Relaxed structures from a DFT study of interstitial Al at the Si core of the basal 90° Shockley partial in SiC (P63mc)

They can include metastable forms and reference structures, such as a clean host or a free molecule. Learned potentials proposed many of the starting structures, and made any amorphous part.

The defect in the dipole's cell (AlC448Si448, net moment 1 μB), relaxed in r2SCAN:
897
Lattice="19.5527 -20.1928 -1.5565 17.7566 20.1928 1.5522 0 0 12.3107" pbc="T T T"
Si 8.973 -2.387 -0.184
C 8.888 -5.505 -0.063
C 17.593 -17.964 -0.017
Si 19.382 -17.341 -0.011
C 19.462 -15.448 -0.013
Si 15.95 -14.789 -0.016
Si 21.249 -14.823 -0.012
C 15.975 -12.901 -0.014
C 21.286 -12.922 -0.014
Si 14.211 -12.268 -0.014
Si 19.516 -12.287 -0.013
Si 24.854 -12.312 -0.02
C 14.206 -10.398 -0.014
C 19.521 -10.397 -0.011
C 24.865 -10.403 -0.014
Si 12.43 -9.788 -0.016
Si 17.743 -9.764 -0.011
Si 23.082 -9.759 -0.011
Si 28.434 -9.768 -0.017
C 12.41 -7.916 -0.02
C 17.718 -7.873 -0.009
C 23.071 -7.853 -0.008
C 28.446 -7.842 -0.013
Si 8.882 -7.353 -0.036
Si 14.17 -7.282 -0.012
Si 19.487 -7.241 -0.006
Si 24.853 -7.211 -0.009
Si 30.239 -7.216 -0.02
C 14.126 -5.406 -0.007
C 19.429 -5.353 -0.003
C 24.822 -5.311 -0.007
C 30.272 -5.3 -0.027
Si 10.643 -4.887 -0.019
Si 5.41 -4.813 -0.022
Si 15.87 -4.748 -0.003
Si 21.195 -4.706 0
Si 26.607 -4.666 -0.003
Si 32.093 -4.695 -0.016
C 10.65 -3.057 -0.007
C 5.493 -2.927 -0.019
C 15.766 -2.858 0.007
C 21.06 -2.812 -0.005
C 26.546 -2.752 0.009
C 32.189 -2.794 -0.027
Si 13.983 -2.255 0.007
Si 3.794 -2.239 0.01
Si 19.252 -2.201 0.002
Si 24.629 -2.143 0.02
Si 30.408 -2.094 -0.031
C 13.777 -0.367 0.032
C 19.037 -0.314 0.01
C 24.287 -0.251 -0.008
C 36.024 -0.303 -0.009
C 4.059 -0.347 0.07
Si 5.935 0.243 0.122
Si 11.986 0.228 0.073
C 28.423 -0.394 0.922
Si 9.404 0.203 1.202
C 8.072 -3.029 1.363
Si 30.013 0.414 1.424
C 8.966 2.094 1.414
C 20.24 -17.98 1.531
C 22.124 -15.467 1.528
C 16.811 -15.432 1.523
Si 23.923 -14.852 1.521
Si 18.59 -14.807 1.524
C 13.329 -12.878 1.523
C 18.626 -12.913 1.525
C 23.955 -12.942 1.521
Si 16.861 -12.278 1.525
Si 22.181 -12.296 1.525
C 11.549 -10.41 1.523
C 16.86 -10.397 1.526
C 22.19 -10.397 1.528
C 27.54 -10.414 1.522
Si 9.772 -9.807 1.52
Si 15.085 -9.774 1.526
Si 20.408 -9.763 1.529
Si 25.76 -9.758 1.526
C 9.764 -7.943 1.509
C 15.061 -7.892 1.526
C 20.387 -7.866 1.532
C 25.762 -7.837 1.531
Si 11.528 -7.324 1.525
Si 16.822 -7.256 1.53
Si 22.164 -7.228 1.533
Si 27.55 -7.199 1.53
C 6.257 -5.457 1.515
C 11.506 -5.464 1.529
C 16.767 -5.372 1.535
C 22.11 -5.341 1.537
C 27.562 -5.281 1.532
Si 8.029 -4.877 1.457
Si 13.239 -4.787 1.531
Si 18.522 -4.727 1.537
Si 23.881 -4.669 1.528
Si 29.404 -4.687 1.534
C 2.894 -2.872 1.54
C 13.163 -2.897 1.545
C 18.403 -2.834 1.544
C 23.727 -2.812 1.471
C 29.5 -2.797 1.522
Si 6.374 -2.359 1.526
Si 11.393 -2.311 1.528
Si 27.674 -2.269 1.464
Si 16.604 -2.218 1.548
Si 21.94 -2.187 1.535
Si 33.131 -2.178 1.521
C 1.353 -0.318 1.549
C 21.678 -0.293 1.547
C 33.396 -0.282 1.51
Si 19.881 0.325 1.548
Si 35.188 0.336 1.53
Si 24.94 0.508 1.55
C 3.359 2.193 1.55
C 19.715 2.221 1.548
C 30.093 2.309 1.526
C 24.924 2.365 1.546
Si 5.186 2.796 1.543
Si 10.75 2.756 1.517
Si 31.878 2.906 1.527
C 5.251 4.696 1.535
C 10.687 4.658 1.532
C 16.063 4.712 1.546
C 21.39 4.754 1.546
C 31.932 4.789 1.534
Si 7.058 5.306 1.509
Si 12.468 5.314 1.541
Si 17.833 5.355 1.546
Si 28.428 5.458 1.542
C 7.078 7.226 1.527
C 12.444 7.224 1.542
C 17.796 7.251 1.545
C 23.117 7.281 1.545
C 28.425 7.321 1.539
Si 10.655 7.85 1.538
Si 16.011 7.869 1.544
Si 21.339 7.887 1.544
Si 26.651 7.916 1.543
C 10.66 9.767 1.541
C 16.007 9.764 1.544
C 21.329 9.765 1.542
C 26.644 9.776 1.535
Si 14.23 10.4 1.544
Si 19.558 10.396 1.544
Si 24.867 10.383 1.538
C 24.866 12.25 1.534
C 14.254 12.307 1.546
C 19.573 12.286 1.544
Si 16.043 12.927 1.546
Si 21.348 12.898 1.541
C 16.101 14.822 1.548
C 21.391 14.779 1.542
Si 17.897 15.448 1.548
Si 16.267 17.993 1.549
C 11.151 -0.422 1.594
C 16.38 -0.332 1.566
Si 3.159 0.302 1.566
Si 14.562 0.284 1.588
C 14.376 2.177 1.553
Si 16.147 2.821 1.551
Si 21.457 2.869 1.551
Si 26.685 2.92 1.573
C 26.679 4.801 1.556
Si 23.142 5.402 1.55
C 18.013 17.345 1.553
C 6.746 -0.524 1.758
Si 27.021 -0.114 1.979
C 8.277 -0.528 2.472
Si 8.808 -2.358 2.906
Si 8.882 -7.34 3.044
C 8.877 -5.48 3.019
Si 10.616 -4.831 3.05
C 30.77 -0.241 2.992
Si 32.558 0.362 3.035
Si 7.943 2.718 2.972
C 7.955 4.64 3.026
C 17.581 -17.964 3.059
Si 19.374 -17.341 3.065
C 19.456 -15.449 3.064
Si 15.956 -14.779 3.063
Si 21.246 -14.823 3.064
C 15.979 -12.896 3.064
C 21.284 -12.922 3.064
Si 14.211 -12.274 3.065
Si 19.513 -12.288 3.065
Si 24.856 -12.314 3.058
C 14.207 -10.403 3.065
C 19.519 -10.398 3.067
C 24.867 -10.404 3.064
Si 12.432 -9.793 3.061
Si 17.742 -9.766 3.067
Si 23.085 -9.757 3.067
Si 28.433 -9.767 3.063
C 12.416 -7.926 3.058
C 17.717 -7.875 3.069
C 23.075 -7.848 3.07
C 28.445 -7.84 3.071
Si 14.172 -7.283 3.063
Si 19.487 -7.242 3.071
Si 24.857 -7.193 3.07
Si 30.238 -7.218 3.078
C 14.129 -5.407 3.066
C 19.429 -5.354 3.075
C 24.829 -5.282 3.074
C 30.27 -5.305 3.09
Si 5.411 -4.819 3.064
Si 15.87 -4.746 3.074
Si 21.197 -4.71 3.077
Si 32.091 -4.7 3.073
Si 26.635 -4.637 3.078
C 5.498 -2.941 3.072
C 10.573 -2.937 3.058
C 15.763 -2.854 3.083
C 21.075 -2.817 3.082
C 32.184 -2.798 3.073
C 26.683 -2.73 3.066
Si 3.789 -2.249 3.08
Si 13.974 -2.248 3.089
Si 19.261 -2.201 3.083
Al 24.675 -2.142 3.066
Si 30.403 -2.123 3.068
C 3.976 -0.351 3.109
C 13.691 -0.366 3.144
C 19.032 -0.315 3.083
C 36.02 -0.303 3.077
C 24.255 -0.173 3.105
Si 5.769 0.24 3.146
Si 0.517 0.321 3.094
Si 17.236 0.309 3.092
Si 22.483 0.366 3.104
C 6.071 2.13 3.067
C 11.659 2.119 3.088
C 17.061 2.204 3.087
C 22.331 2.262 3.094
C 32.714 2.257 3.065
Si 2.495 2.83 3.091
Si 13.449 2.781 3.092
Si 18.816 2.842 3.086
Si 24.062 2.92 3.108
Si 34.494 2.871 3.069
Si 29.299 3.004 3.083
C 13.374 4.68 3.083
C 18.736 4.731 3.084
C 24.029 4.795 3.096
C 29.31 4.854 3.075
Si 9.759 5.277 3.066
Si 15.154 5.334 3.085
Si 20.494 5.376 3.085
Si 25.784 5.43 3.09
Si 31.079 5.443 3.074
C 9.759 7.205 3.075
C 15.121 7.238 3.083
C 20.46 7.264 3.083
C 25.771 7.301 3.08
Si 7.978 7.86 3.069
Si 13.333 7.858 3.083
Si 18.68 7.878 3.083
Si 23.994 7.901 3.081
Si 29.312 7.921 3.077
C 13.333 9.765 3.083
C 18.672 9.765 3.082
C 23.984 9.768 3.078
Si 11.554 10.414 3.081
Si 16.898 10.398 3.083
Si 22.211 10.389 3.08
C 11.572 12.338 3.084
C 16.921 12.296 3.084
C 22.218 12.269 3.079
Si 13.369 12.947 3.084
Si 18.701 12.917 3.083
Si 23.99 12.868 3.072
C 13.418 14.848 3.085
C 18.757 14.807 3.086
Si 20.542 15.426 3.083
Si 15.228 15.464 3.086
C 15.34 17.363 3.087
Si 18.918 17.978 3.093
Si 11.816 0.219 3.189
C 27.55 2.407 3.184
Si 27.846 0.648 3.838
Si 8.34 0.212 4.293
C 8.058 -3.008 4.496
Si 30.012 0.534 4.505
C 8.796 2.08 4.503
C 20.235 -17.979 4.603
C 22.122 -15.466 4.602
C 16.81 -15.434 4.602
Si 23.922 -14.85 4.596
Si 18.59 -14.809 4.604
C 13.323 -12.889 4.603
C 18.625 -12.914 4.604
C 23.955 -12.941 4.596
Si 16.86 -12.279 4.604
Si 22.18 -12.296 4.601
C 11.55 -10.409 4.6
C 16.86 -10.398 4.606
C 22.191 -10.397 4.604
C 27.539 -10.415 4.599
Si 9.773 -9.807 4.594
Si 15.085 -9.773 4.603
Si 20.409 -9.762 4.606
Si 25.76 -9.757 4.603
C 9.764 -7.945 4.582
C 15.06 -7.891 4.604
C 20.388 -7.865 4.609
C 25.761 -7.835 4.608
Si 11.527 -7.322 4.588
Si 16.822 -7.255 4.608
Si 22.166 -7.225 4.609
Si 27.547 -7.192 4.613
C 6.258 -5.463 4.596
C 11.505 -5.458 4.582
C 16.766 -5.371 4.612
C 22.114 -5.337 4.614
C 27.544 -5.268 4.628
Si 8.021 -4.868 4.556
Si 13.245 -4.798 4.605
Si 18.521 -4.726 4.614
Si 23.888 -4.661 4.626
Si 29.342 -4.615 4.613
C 2.895 -2.866 4.62
C 13.178 -2.918 4.616
C 18.401 -2.834 4.62
C 29.36 -2.631 4.62
Si 11.412 -2.364 4.628
Si 6.378 -2.299 4.608
Si 16.604 -2.217 4.622
Si 21.941 -2.185 4.63
Si 33.133 -2.178 4.603
C 1.367 -0.318 4.641
C 16.392 -0.331 4.63
C 21.639 -0.297 4.624
C 33.359 -0.282 4.593
Si 14.587 0.286 4.644
Si 19.86 0.324 4.626
Si 35.165 0.337 4.608
C 3.373 2.187 4.633
C 14.391 2.18 4.626
C 19.704 2.222 4.627
C 30.156 2.388 4.615
Si 10.682 2.683 4.6
Si 5.206 2.781 4.627
Si 16.154 2.824 4.626
Si 21.444 2.873 4.626
Si 31.906 2.941 4.61
C 10.654 4.618 4.611
C 5.258 4.685 4.615
C 16.068 4.714 4.623
C 21.385 4.758 4.626
C 31.946 4.811 4.613
C 26.657 4.854 4.649
Si 7.065 5.293 4.588
Si 12.451 5.294 4.618
Si 17.836 5.357 4.623
Si 23.134 5.418 4.624
Si 28.426 5.452 4.623
C 7.081 7.219 4.604
C 12.436 7.213 4.619
C 17.797 7.252 4.622
C 23.113 7.292 4.62
C 28.427 7.317 4.618
Si 10.653 7.851 4.615
Si 16.013 7.869 4.621
Si 21.336 7.891 4.621
Si 26.65 7.913 4.618
C 10.659 9.768 4.619
C 16.007 9.764 4.621
C 21.327 9.768 4.62
C 26.643 9.773 4.611
Si 14.23 10.402 4.621
Si 19.556 10.396 4.621
Si 24.868 10.385 4.615
C 14.254 12.309 4.622
C 19.572 12.286 4.622
C 24.867 12.254 4.61
Si 16.043 12.928 4.623
Si 21.347 12.898 4.619
C 16.1 14.823 4.624
C 21.39 14.778 4.62
Si 17.896 15.449 4.625
C 18.011 17.347 4.631
Si 16.263 17.993 4.628
C 23.748 -2.8 4.693
Si 27.386 -2.081 4.671
C 6.595 -0.404 4.687
Si 3.186 0.297 4.667
Si 25.038 0.396 4.658
C 24.947 2.306 4.654
Si 26.647 3.005 4.687
C 11.021 -0.535 4.838
C 26.793 -0.253 4.989
C 9.48 -0.556 5.514
Si 8.973 -2.387 5.971
C 17.588 -17.965 6.137
Si 19.38 -17.342 6.143
C 19.46 -15.45 6.142
Si 15.945 -14.792 6.14
Si 21.248 -14.824 6.142
C 15.972 -12.904 6.141
C 21.285 -12.923 6.141
Si 14.208 -12.272 6.139
Si 19.515 -12.287 6.142
Si 24.854 -12.312 6.135
C 14.204 -10.401 6.14
C 19.52 -10.397 6.144
C 24.865 -10.403 6.141
Si 12.429 -9.787 6.138
Si 17.743 -9.764 6.143
Si 23.083 -9.758 6.144
Si 28.435 -9.77 6.139
C 12.41 -7.915 6.135
C 17.717 -7.874 6.146
C 23.073 -7.85 6.148
C 28.447 -7.845 6.146
Si 8.882 -7.353 6.119
Si 14.169 -7.281 6.143
Si 19.487 -7.242 6.148
Si 24.856 -7.205 6.149
Si 30.237 -7.215 6.138
C 8.889 -5.504 6.092
C 14.126 -5.405 6.148
C 30.269 -5.297 6.135
Si 10.643 -4.887 6.136
Si 5.41 -4.813 6.133
Si 32.089 -4.696 6.143
C 10.65 -3.056 6.148
C 5.493 -2.927 6.136
C 32.18 -2.79 6.139
Si 30.397 -2.122 6.129
C 36.009 -0.303 6.146
C 30.687 -0.226 6.085
Si 32.522 0.37 6.122
C 11.685 2.12 6.144
C 32.711 2.257 6.148
Si 7.954 2.722 6.091
C 7.959 4.643 6.126
Si 9.759 5.281 6.145
Si 7.978 7.859 6.146
C 19.427 -5.354 6.153
C 24.827 -5.302 6.16
Si 15.87 -4.748 6.152
Si 21.192 -4.707 6.152
Si 26.614 -4.642 6.18
C 15.767 -2.857 6.162
C 21.053 -2.814 6.164
C 26.557 -2.717 6.235
Si 13.984 -2.254 6.162
Si 3.795 -2.239 6.165
Si 19.247 -2.2 6.164
Si 24.607 -2.13 6.185
C 13.778 -0.367 6.187
C 4.061 -0.347 6.225
C 19.021 -0.314 6.171
C 24.195 -0.253 6.17
Si 11.987 0.228 6.228
Si 0.503 0.322 6.165
Si 17.221 0.31 6.176
Si 22.448 0.352 6.161
C 6.102 2.139 6.183
C 17.056 2.204 6.169
C 22.328 2.253 6.163
C 27.502 2.351 6.229
Si 2.49 2.833 6.165
Si 13.461 2.793 6.156
Si 18.812 2.842 6.166
Si 24.043 2.949 6.164
Si 29.265 2.949 6.167
Si 34.493 2.87 6.153
C 13.38 4.687 6.158
C 18.734 4.731 6.164
C 24.017 4.816 6.161
C 29.292 4.819 6.16
Si 15.157 5.337 6.16
Si 20.493 5.377 6.164
Si 31.066 5.427 6.153
Si 25.769 5.461 6.174
C 9.759 7.207 6.153
C 15.123 7.239 6.16
C 20.46 7.266 6.162
C 25.765 7.322 6.163
Si 13.334 7.857 6.157
Si 18.68 7.879 6.161
Si 23.988 7.909 6.16
Si 29.311 7.923 6.154
C 13.335 9.762 6.158
C 18.671 9.766 6.16
C 23.981 9.774 6.155
Si 11.557 10.408 6.159
Si 16.898 10.398 6.161
Si 22.209 10.392 6.158
C 11.579 12.324 6.164
C 16.92 12.297 6.162
C 22.217 12.271 6.157
Si 13.372 12.944 6.163
Si 18.701 12.918 6.161
Si 23.991 12.866 6.151
C 13.423 14.846 6.165
C 18.757 14.808 6.163
Si 20.542 15.429 6.162
Si 15.23 15.464 6.164
C 15.341 17.364 6.166
Si 18.919 17.979 6.173
Si 5.936 0.242 6.277
Si 27.106 0.543 6.619
Si 9.404 0.203 7.358
C 8.072 -3.029 7.518
Si 8.03 -4.877 7.612
Si 25.015 0.547 7.633
C 8.966 2.094 7.569
C 20.242 -17.98 7.684
C 22.124 -15.467 7.682
C 16.813 -15.431 7.678
Si 23.924 -14.852 7.676
Si 18.592 -14.806 7.679
C 13.326 -12.88 7.679
C 18.626 -12.912 7.68
C 23.955 -12.942 7.676
Si 16.86 -12.278 7.679
Si 22.181 -12.296 7.68
C 11.549 -10.407 7.678
C 16.86 -10.397 7.68
C 22.19 -10.397 7.682
C 27.54 -10.417 7.677
Si 9.772 -9.804 7.677
Si 15.085 -9.774 7.68
Si 20.409 -9.762 7.683
Si 25.761 -9.761 7.681
C 9.764 -7.942 7.665
C 15.06 -7.892 7.68
C 20.388 -7.864 7.686
C 25.763 -7.842 7.686
Si 11.528 -7.324 7.68
Si 16.822 -7.256 7.685
Si 22.165 -7.227 7.687
Si 27.552 -7.202 7.687
C 6.257 -5.456 7.67
C 11.506 -5.464 7.685
C 16.766 -5.372 7.691
C 22.112 -5.333 7.692
C 27.563 -5.286 7.695
Si 13.239 -4.787 7.686
Si 18.52 -4.726 7.693
Si 23.886 -4.68 7.693
Si 29.389 -4.669 7.686
C 2.894 -2.872 7.695
C 13.163 -2.897 7.7
C 18.396 -2.834 7.702
C 23.757 -2.786 7.716
C 29.464 -2.768 7.686
Si 6.374 -2.359 7.681
Si 11.393 -2.311 7.683
Si 16.599 -2.217 7.705
Si 21.916 -2.179 7.7
Si 33.125 -2.177 7.682
Si 27.657 -2.135 7.728
C 11.151 -0.422 7.749
C 1.354 -0.318 7.7
C 16.377 -0.331 7.725
C 21.648 -0.293 7.708
C 33.358 -0.281 7.663
Si 3.159 0.302 7.719
Si 14.56 0.284 7.745
Si 19.863 0.327 7.709
Si 35.169 0.337 7.681
Si 29.955 0.401 7.661
C 3.359 2.193 7.704
C 14.375 2.177 7.71
C 19.709 2.222 7.706
C 30.094 2.29 7.696
C 24.89 2.409 7.717
Si 5.186 2.796 7.698
Si 10.751 2.756 7.672
Si 16.146 2.821 7.707
Si 21.451 2.869 7.704
Si 31.872 2.898 7.688
Si 26.639 3.02 7.733
C 5.251 4.695 7.69
C 10.687 4.658 7.687
C 16.063 4.712 7.702
C 21.386 4.755 7.705
C 31.925 4.782 7.692
C 26.657 4.865 7.719
Si 7.058 5.306 7.663
Si 12.468 5.314 7.697
Si 17.833 5.356 7.702
Si 23.134 5.414 7.706
Si 28.424 5.465 7.693
C 7.078 7.226 7.682
C 12.444 7.224 7.697
C 17.796 7.251 7.701
C 23.113 7.291 7.701
C 28.425 7.327 7.692
Si 10.655 7.85 7.694
Si 16.011 7.869 7.7
Si 21.336 7.892 7.7
Si 26.648 7.924 7.698
C 10.66 9.766 7.697
C 16.007 9.764 7.7
C 21.327 9.768 7.698
C 26.643 9.781 7.691
Si 14.23 10.4 7.699
Si 19.556 10.397 7.699
Si 24.865 10.386 7.694
C 14.254 12.307 7.701
C 19.573 12.287 7.699
C 24.865 12.252 7.689
Si 16.042 12.928 7.701
Si 21.348 12.899 7.696
C 16.1 14.824 7.703
C 21.391 14.78 7.697
Si 17.896 15.449 7.703
C 18.009 17.346 7.709
Si 16.261 17.993 7.705
C 28.208 -0.268 7.833
C 6.747 -0.524 7.913
C 8.277 -0.528 8.627
Si 8.808 -2.358 9.061
Si 7.943 2.718 9.127
C 17.592 -17.962 9.213
Si 19.381 -17.339 9.22
C 19.46 -15.447 9.219
Si 15.961 -14.775 9.217
Si 21.248 -14.822 9.219
C 15.981 -12.893 9.219
C 21.285 -12.921 9.218
Si 14.213 -12.27 9.218
Si 19.515 -12.286 9.22
Si 24.856 -12.315 9.213
C 14.207 -10.401 9.219
C 19.52 -10.396 9.222
C 24.866 -10.405 9.219
Si 12.432 -9.792 9.217
Si 17.742 -9.765 9.221
Si 23.084 -9.759 9.222
Si 28.435 -9.77 9.218
C 12.416 -7.926 9.214
C 17.717 -7.874 9.224
C 23.074 -7.85 9.225
C 28.448 -7.845 9.224
Si 8.882 -7.339 9.2
Si 14.171 -7.283 9.218
Si 19.487 -7.242 9.226
Si 24.857 -7.208 9.225
Si 30.238 -7.214 9.229
C 8.877 -5.48 9.175
C 14.128 -5.407 9.221
C 19.428 -5.353 9.231
C 24.827 -5.3 9.226
C 30.269 -5.295 9.238
Si 5.411 -4.818 9.219
Si 10.616 -4.831 9.205
Si 15.869 -4.746 9.23
Si 21.193 -4.709 9.232
Si 32.092 -4.698 9.228
Si 26.617 -4.644 9.214
C 5.498 -2.941 9.227
C 10.573 -2.937 9.213
C 15.759 -2.854 9.24
C 21.064 -2.817 9.24
C 32.185 -2.794 9.232
C 26.562 -2.714 9.195
Si 3.789 -2.248 9.234
Si 13.972 -2.248 9.245
Si 19.25 -2.201 9.241
Si 24.652 -2.121 9.206
Si 30.407 -2.116 9.229
C 19.031 -0.315 9.247
C 36.027 -0.303 9.218
C 24.322 -0.235 9.194
C 30.774 -0.23 9.196
Si 0.521 0.321 9.242
Si 22.505 0.357 9.223
Si 32.564 0.368 9.216
C 6.071 2.13 9.222
C 11.658 2.119 9.243
C 17.061 2.205 9.245
C 22.336 2.251 9.246
C 32.721 2.26 9.223
Si 2.496 2.831 9.245
Si 13.448 2.781 9.248
Si 18.815 2.843 9.243
Si 34.499 2.873 9.226
Si 29.294 3.002 9.226
C 7.955 4.639 9.181
C 13.374 4.68 9.238
C 18.735 4.731 9.242
C 29.301 4.852 9.227
Si 9.759 5.277 9.221
Si 15.154 5.334 9.241
Si 20.493 5.376 9.243
Si 31.075 5.441 9.23
C 9.759 7.204 9.231
C 15.121 7.238 9.239
C 20.46 7.265 9.24
C 25.765 7.323 9.24
Si 7.979 7.858 9.224
Si 13.333 7.858 9.238
Si 18.68 7.879 9.239
Si 23.988 7.911 9.24
Si 29.312 7.926 9.231
C 13.333 9.764 9.238
C 18.672 9.766 9.238
C 23.981 9.774 9.234
Si 11.555 10.414 9.236
Si 16.898 10.398 9.238
Si 22.209 10.393 9.236
C 11.573 12.338 9.24
C 16.921 12.296 9.239
C 22.217 12.272 9.235
Si 13.37 12.948 9.24
Si 18.701 12.917 9.238
Si 23.99 12.869 9.228
C 13.418 14.85 9.241
C 18.757 14.807 9.24
Si 20.542 15.427 9.239
Si 15.228 15.465 9.242
C 15.336 17.366 9.244
Si 18.918 17.978 9.247
C 3.976 -0.351 9.263
C 13.689 -0.366 9.301
Si 5.769 0.24 9.3
Si 11.815 0.219 9.345
Si 17.234 0.31 9.253
C 27.53 2.385 9.261
Si 24.046 2.947 9.259
C 24.02 4.815 9.256
Si 25.77 5.464 9.25
Si 27.741 0.561 9.395
Si 8.339 0.212 10.449
C 9.764 -7.945 10.738
Si 11.527 -7.322 10.744
C 11.505 -5.458 10.738
Si 8.021 -4.868 10.711
C 8.057 -3.008 10.652
C 26.791 -0.266 10.7
C 33.415 -0.283 10.734
Si 30.025 0.563 10.721
C 8.795 2.08 10.659
Si 7.065 5.292 10.743
C 20.24 -17.978 10.759
C 22.123 -15.465 10.757
C 16.817 -15.428 10.756
Si 23.923 -14.85 10.751
Si 18.594 -14.805 10.759
C 13.328 -12.877 10.758
C 18.627 -12.911 10.759
C 23.955 -12.941 10.752
Si 16.862 -12.277 10.759
Si 22.18 -12.296 10.757
C 11.55 -10.409 10.756
C 16.86 -10.396 10.761
C 22.19 -10.398 10.76
C 27.54 -10.417 10.754
Si 9.773 -9.807 10.752
Si 15.085 -9.772 10.758
Si 20.409 -9.761 10.761
Si 25.761 -9.761 10.758
C 15.06 -7.89 10.759
C 20.39 -7.862 10.764
C 25.762 -7.841 10.762
Si 16.822 -7.255 10.763
Si 22.168 -7.225 10.766
Si 27.548 -7.196 10.76
C 6.258 -5.463 10.752
C 16.765 -5.372 10.768
C 22.12 -5.327 10.769
C 27.542 -5.268 10.761
Si 13.245 -4.798 10.761
Si 18.52 -4.727 10.771
Si 23.899 -4.674 10.766
Si 29.344 -4.616 10.762
C 2.897 -2.867 10.775
C 13.176 -2.919 10.772
C 18.395 -2.835 10.776
C 23.801 -2.767 10.754
C 29.344 -2.627 10.757
Si 11.412 -2.364 10.784
Si 6.378 -2.299 10.764
Si 16.601 -2.218 10.778
Si 21.937 -2.18 10.773
Si 33.148 -2.175 10.758
Si 27.372 -2.102 10.77
C 6.594 -0.404 10.842
C 1.368 -0.318 10.793
C 16.392 -0.332 10.788
C 21.684 -0.294 10.768
Si 3.187 0.297 10.821
Si 14.586 0.286 10.801
Si 19.878 0.326 10.779
Si 35.195 0.338 10.755
Si 25.069 0.407 10.758
C 3.373 2.188 10.788
C 14.391 2.18 10.782
C 19.712 2.221 10.783
C 24.953 2.302 10.779
C 30.164 2.413 10.758
Si 10.681 2.683 10.756
Si 5.206 2.781 10.782
Si 16.154 2.824 10.782
Si 21.452 2.867 10.784
Si 31.918 2.95 10.763
Si 26.655 3.008 10.786
C 10.654 4.617 10.767
C 5.258 4.685 10.77
C 16.067 4.714 10.779
C 21.388 4.753 10.782
C 31.951 4.818 10.768
C 26.661 4.853 10.781
Si 12.451 5.294 10.774
Si 17.835 5.357 10.78
Si 23.134 5.421 10.786
Si 28.428 5.463 10.772
C 7.081 7.218 10.759
C 12.436 7.213 10.774
C 17.797 7.252 10.778
C 23.112 7.294 10.78
C 28.426 7.324 10.77
Si 10.653 7.85 10.77
Si 16.012 7.869 10.777
Si 21.336 7.893 10.779
Si 26.649 7.918 10.778
C 10.66 9.766 10.773
C 16.008 9.764 10.777
C 21.327 9.769 10.775
C 26.643 9.776 10.769
Si 14.231 10.402 10.776
Si 19.556 10.397 10.777
Si 24.867 10.387 10.771
C 14.255 12.308 10.777
C 19.572 12.286 10.777
C 24.867 12.256 10.766
Si 16.044 12.928 10.777
Si 21.347 12.898 10.775
C 16.102 14.823 10.778
C 21.39 14.778 10.776
Si 17.898 15.449 10.78
C 18.014 17.347 10.785
Si 16.267 17.993 10.781
C 11.02 -0.535 10.994
C 9.48 -0.556 11.67
Si 27.837 0.596 11.899
C 30.851 -0.215 12.215
Si 7.954 2.721 12.246
Si 0.511 0.322 12.32
Si 17.228 0.31 12.33
Si 22.492 0.352 12.313
Si 32.605 0.373 12.264
C 6.101 2.139 12.338
C 11.685 2.12 12.299
C 17.059 2.204 12.324
C 22.346 2.249 12.319
C 32.73 2.266 12.299
C 27.546 2.379 12.288
Si 2.492 2.834 12.32
Si 13.461 2.793 12.312
Si 18.816 2.841 12.323
Si 24.066 2.934 12.312
Si 34.505 2.877 12.307
Si 29.299 3.007 12.301
C 7.959 4.643 12.281
C 13.379 4.687 12.313
C 18.735 4.73 12.319
C 24.029 4.802 12.315
C 29.306 4.856 12.311
Si 9.759 5.28 12.301
Si 15.157 5.337 12.315
Si 20.494 5.375 12.32
Si 25.785 5.435 12.331
Si 31.079 5.444 12.308
C 9.76 7.207 12.308
C 15.123 7.239 12.315
C 20.46 7.264 12.317
C 25.771 7.304 12.32
Si 7.979 7.858 12.302
Si 13.334 7.857 12.312
Si 18.68 7.879 12.317
Si 23.993 7.902 12.318
Si 29.312 7.923 12.311
C 13.335 9.762 12.313
C 18.672 9.765 12.316
C 23.984 9.769 12.311
Si 11.557 10.408 12.313
Si 16.898 10.398 12.316
Si 22.211 10.39 12.314
C 11.579 12.325 12.316
C 16.92 12.297 12.317
C 22.218 12.269 12.312
Si 13.373 12.944 12.317
Si 18.701 12.917 12.316
Si 23.991 12.866 12.307
C 13.426 14.845 12.317
C 18.757 14.808 12.318
Si 20.543 15.429 12.318
Si 15.233 15.463 12.319
C 15.351 17.36 12.319
Si 18.921 17.979 12.328
